Relaxed structures from a DFT study of one Mn atom on free-standing graphene with a six-atom hole (one ring)

They can include metastable forms and reference structures, such as a clean host or a free molecule. Learned potentials proposed many of the starting structures, and made any amorphous part.

A slab (C66Mn, net moment 1 μB), relaxed in r2SCAN+rVV10:
67
Lattice="14.7285 0 0 -7.3642 12.7552 0 0 0 14" pbc="T T F"
Mn 13.872 0.48 0.031
C 3.658 0.706 0.038
C 6.11 0.71 0.037
C 8.551 0.716 0.034
C 10.997 0.734 0.031
C 2.501 1.442 0.037
C 4.884 1.424 0.037
C 7.328 1.423 0.035
C 9.771 1.437 0.032
C 12.19 1.451 0.03
C -0.088 2.741 0.031
C 2.399 2.81 0.035
C 4.866 2.837 0.036
C 7.32 2.847 0.034
C 9.77 2.848 0.031
C 12.215 2.843 0.03
C -1.256 3.524 0.03
C 1.127 3.48 0.033
C 3.636 3.537 0.035
C 6.096 3.553 0.034
C 8.541 3.558 0.032
C 10.994 3.553 0.03
C -1.258 4.947 0.031
C 1.172 4.923 0.033
C 3.639 4.962 0.034
C 6.097 4.969 0.034
C 8.547 4.971 0.033
C 11.007 4.971 0.031
C -2.488 5.665 0.032
C -0.035 5.654 0.033
C 2.41 5.658 0.033
C 4.866 5.68 0.034
C 7.323 5.678 0.033
C 9.784 5.677 0.032
C -2.481 7.08 0.034
C -0.024 7.082 0.034
C 2.429 7.087 0.033
C 4.875 7.101 0.033
C 7.328 7.102 0.034
C 9.792 7.087 0.034
C -3.705 7.788 0.035
C -1.246 7.79 0.034
C 1.199 7.797 0.034
C 3.657 7.818 0.033
C 6.107 7.816 0.034
C 8.561 7.793 0.035
C -3.692 9.207 0.037
C -1.24 9.205 0.036
C 1.207 9.214 0.034
C 8.569 9.213 0.037
C 3.674 9.257 0.033
C 6.118 9.252 0.034
C 7.353 9.847 0.037
C -4.924 9.921 0.038
C -2.471 9.916 0.038
C -0.018 9.918 0.036
C 2.438 9.937 0.034
C 4.902 10.018 0.033
C -4.852 11.29 0.04
C -2.468 11.328 0.039
C -0.02 11.343 0.036
C 2.439 11.35 0.033
C 4.935 11.44 0.032
C -3.702 12.038 0.039
C -1.245 12.048 0.037
C 1.202 12.056 0.034
C 3.671 12.06 0.032

A slab (C66Mn, net moment 1 μB), relaxed in r2SCAN+rVV10:
67
Lattice="14.7285 0 0 -7.3642 12.7552 0 0 0 14" pbc="T T F"
Mn 0.861 0.473 0.033
C 3.735 0.728 0.03
C 6.182 0.71 0.027
C 8.622 0.704 0.025
C 11.075 0.7 0.027
C 2.542 1.446 0.032
C 4.961 1.431 0.028
C 7.404 1.417 0.026
C 9.848 1.418 0.026
C 12.231 1.437 0.03
C 0.092 2.735 0.034
C 2.517 2.837 0.033
C 4.962 2.843 0.029
C 7.412 2.841 0.027
C 9.867 2.831 0.029
C 12.333 2.804 0.033
C -1.124 3.475 0.035
C 1.26 3.519 0.035
C 3.739 3.548 0.031
C 8.636 3.548 0.028
C 11.096 3.532 0.032
C 6.19 3.552 0.028
C -1.168 4.917 0.036
C 1.262 4.941 0.035
C 3.725 4.965 0.032
C 6.185 4.966 0.029
C 8.635 4.963 0.03
C 11.093 4.956 0.034
C 0.039 5.648 0.036
C -2.406 5.652 0.036
C 2.491 5.659 0.034
C 4.948 5.671 0.03
C 7.409 5.672 0.03
C 9.866 5.674 0.033
C -2.426 7.081 0.036
C 0.028 7.076 0.036
C 2.484 7.074 0.032
C 4.94 7.082 0.03
C 7.404 7.096 0.03
C 9.857 7.096 0.034
C -3.654 7.812 0.035
C -1.196 7.791 0.035
C 1.25 7.785 0.033
C 3.708 7.782 0.03
C 6.171 7.787 0.03
C 8.625 7.811 0.032
C -1.203 9.208 0.033
C 1.244 9.2 0.03
C 3.696 9.201 0.029
C 6.163 9.208 0.029
C 8.614 9.246 0.032
C -3.671 9.252 0.034
C 7.378 9.841 0.03
C -2.435 9.932 0.032
C 0.021 9.912 0.03
C 2.474 9.91 0.028
C 4.928 9.915 0.028
C -4.898 10.012 0.033
C -2.435 11.344 0.03
C 0.023 11.337 0.027
C 2.472 11.322 0.026
C 4.855 11.284 0.027
C -4.931 11.434 0.032
C 1.249 12.043 0.026
C 3.705 12.032 0.026
C -3.668 12.054 0.03
C -1.198 12.05 0.028

A slab (C66Mn, net moment 3 μB), relaxed in r2SCAN+rVV10:
67
Lattice="14.7285 0 0 -7.3642 12.7552 0 0 0 14" pbc="T T F"
C 3.686 0.718 0.008
C 6.147 0.711 0.002
C 8.594 0.709 0.005
C 11.05 0.715 0.014
C 4.923 1.426 0.008
C 7.37 1.42 0.004
C 9.821 1.421 0.01
C 12.293 1.363 0.02
C 2.528 1.454 0.017
C 0.007 2.758 0.029
C 2.465 2.829 0.026
C 4.921 2.842 0.016
C 7.373 2.843 0.01
C 9.826 2.833 0.012
C 12.291 2.775 0.022
C -1.191 3.489 0.027
C 1.204 3.504 0.031
C 3.696 3.55 0.026
C 11.064 3.518 0.018
C 6.149 3.555 0.017
C 8.599 3.551 0.013
C -1.21 4.925 0.027
C 1.228 4.936 0.034
C 11.06 4.945 0.02
C 3.695 4.97 0.033
C 6.149 4.973 0.025
C 8.599 4.968 0.019
C -2.439 5.647 0.022
C 0.007 5.648 0.031
C 2.46 5.663 0.036
C 4.92 5.688 0.032
C 7.374 5.684 0.024
C 9.832 5.671 0.019
C -2.444 7.069 0.018
C 0.009 7.073 0.026
C 2.467 7.086 0.034
C 4.925 7.109 0.035
C 7.372 7.108 0.027
C 9.823 7.094 0.018
C -3.67 7.787 0.015
C -1.216 7.783 0.018
C 1.234 7.788 0.028
C 3.695 7.81 0.035
C 6.154 7.832 0.032
C 8.591 7.821 0.022
C -3.669 9.207 0.01
C -1.216 9.202 0.011
C 1.233 9.205 0.02
C 3.698 9.237 0.03
C 6.172 9.266 0.03
C 8.565 9.255 0.019
C -4.901 9.93 0.011
C -2.444 9.915 0.006
C 0.008 9.914 0.011
C 2.461 9.922 0.022
C 4.924 9.978 0.029
C 7.368 10.003 0.025
C -4.835 11.303 0.007
C -2.441 11.331 0.002
C 0.007 11.336 0.004
C 2.456 11.334 0.014
C 4.925 11.388 0.024
C -3.678 12.04 0.004
C -1.218 12.046 0.001
C 1.229 12.046 0.006
C 3.684 12.04 0.017
Mn 6.528 12.741 0.024

A slab (C66Mn, net moment 1 μB), relaxed in r2SCAN+rVV10:
67
Lattice="14.7285 0 0 -7.3642 12.7552 0 0 0 14" pbc="T T F"
C 3.643 0.702 6.994
C 6.126 0.701 6.988
C 8.597 0.701 6.985
C 11.081 0.702 6.989
C 4.891 1.41 6.996
C 7.361 1.404 6.99
C 9.832 1.41 6.991
C 2.509 1.475 7.005
C 12.214 1.474 6.999
C 2.45 2.844 7.015
C 4.899 2.825 7.006
C 7.362 2.825 6.999
C 9.824 2.825 7
C 12.273 2.844 7.009
C -0.002 2.938 7.02
C 3.685 3.548 7.014
C 6.135 3.532 7.005
C 8.588 3.532 7.002
C 11.039 3.547 7.007
C -1.225 3.56 7.017
C 1.22 3.56 7.02
C 6.135 4.946 7.008
C 8.588 4.946 7.005
C -1.227 4.984 7.015
C 1.222 4.984 7.018
C 3.68 4.966 7.015
C 11.044 4.966 7.008
C 7.362 5.648 7.005
C -2.463 5.682 7.009
C -0.003 5.688 7.015
C 2.457 5.683 7.014
C 4.905 5.664 7.01
C 9.818 5.664 7.004
C -2.464 7.096 7.001
C -0.003 7.108 7.005
C 2.458 7.097 7.005
C 4.905 7.077 7.003
C 7.362 7.067 6.999
C 9.818 7.077 6.998
C -3.692 7.798 6.995
C -1.231 7.81 6.998
C 1.226 7.81 7
C 3.687 7.798 6.999
C 6.139 7.774 6.997
C 8.584 7.774 6.994
C -3.7 9.222 6.986
C -1.234 9.223 6.987
C 1.228 9.223 6.988
C 3.694 9.222 6.989
C 6.144 9.187 6.989
C 8.579 9.186 6.987
C -4.931 9.935 6.984
C -2.476 9.928 6.983
C -0.003 9.925 6.983
C 2.47 9.928 6.985
C 4.925 9.935 6.986
C 7.362 9.861 6.985
C -5.026 11.339 6.982
C -2.505 11.338 6.981
C -0.003 11.345 6.98
C 2.5 11.338 6.98
C 5.019 11.338 6.982
Mn 7.365 11.803 6.983
C -3.778 12.021 6.984
C -1.25 12.043 6.981
C 1.244 12.043 6.98
C 3.771 12.021 6.982

A slab (C66Mn, net moment 3 μB), relaxed in r2SCAN+rVV10:
67
Lattice="14.7285 0 0 -7.3642 12.7552 0 0 0 14" pbc="T T F"
C 3.672 0.71 7.003
C 6.143 0.705 7.002
C 8.612 0.701 7.003
C 11.104 0.702 7.005
C 4.913 1.416 7.002
C 7.377 1.407 7.003
C 9.851 1.404 7.006
C 12.337 1.373 7.009
C 2.515 1.453 7.004
C 2.457 2.824 7.003
C 4.913 2.83 6.999
C 7.373 2.828 7.002
C 9.833 2.82 7.009
C 12.29 2.782 7.013
C -0.002 2.906 7.011
C -1.224 3.537 7.013
C 1.215 3.541 7.006
C 3.687 3.541 6.998
C 6.145 3.537 6.998
C 8.601 3.534 7.005
C 11.06 3.521 7.012
C -1.233 4.965 7.012
C 1.22 4.965 7.002
C 3.68 4.958 6.994
C 6.14 4.953 6.994
C 8.593 4.952 7.003
C 11.047 4.95 7.012
C -2.464 5.674 7.012
C -0.008 5.671 7.006
C 2.451 5.668 6.995
C 4.907 5.663 6.99
C 7.366 5.66 6.997
C 9.818 5.669 7.007
C -2.472 7.094 7.008
C -0.011 7.092 7.002
C 2.448 7.082 6.991
C 4.903 7.077 6.987
C 7.359 7.082 6.994
C 9.804 7.094 7.005
C -3.702 7.809 7.007
C -1.24 7.801 7.005
C 1.217 7.796 6.995
C 3.675 7.786 6.987
C 6.133 7.784 6.988
C 8.57 7.81 6.999
C -3.712 9.234 7.005
C -1.242 9.217 7.003
C 1.217 9.211 6.994
C 3.673 9.205 6.987
C 6.136 9.199 6.989
C 8.542 9.244 6.999
C -2.477 9.927 7.004
C -0.01 9.92 6.999
C 2.452 9.916 6.991
C 4.897 9.915 6.989
C 7.32 9.95 6.995
C -4.946 9.968 7.002
C -2.484 11.34 7.003
C -0.002 11.339 7
C 2.477 11.329 6.996
C 4.957 11.316 6.995
C -4.985 11.372 7.003
C -3.74 12.035 7.004
C -1.239 12.044 7.002
C 1.239 12.039 7
C 3.734 12.021 6.998
Mn 6.944 12.015 7
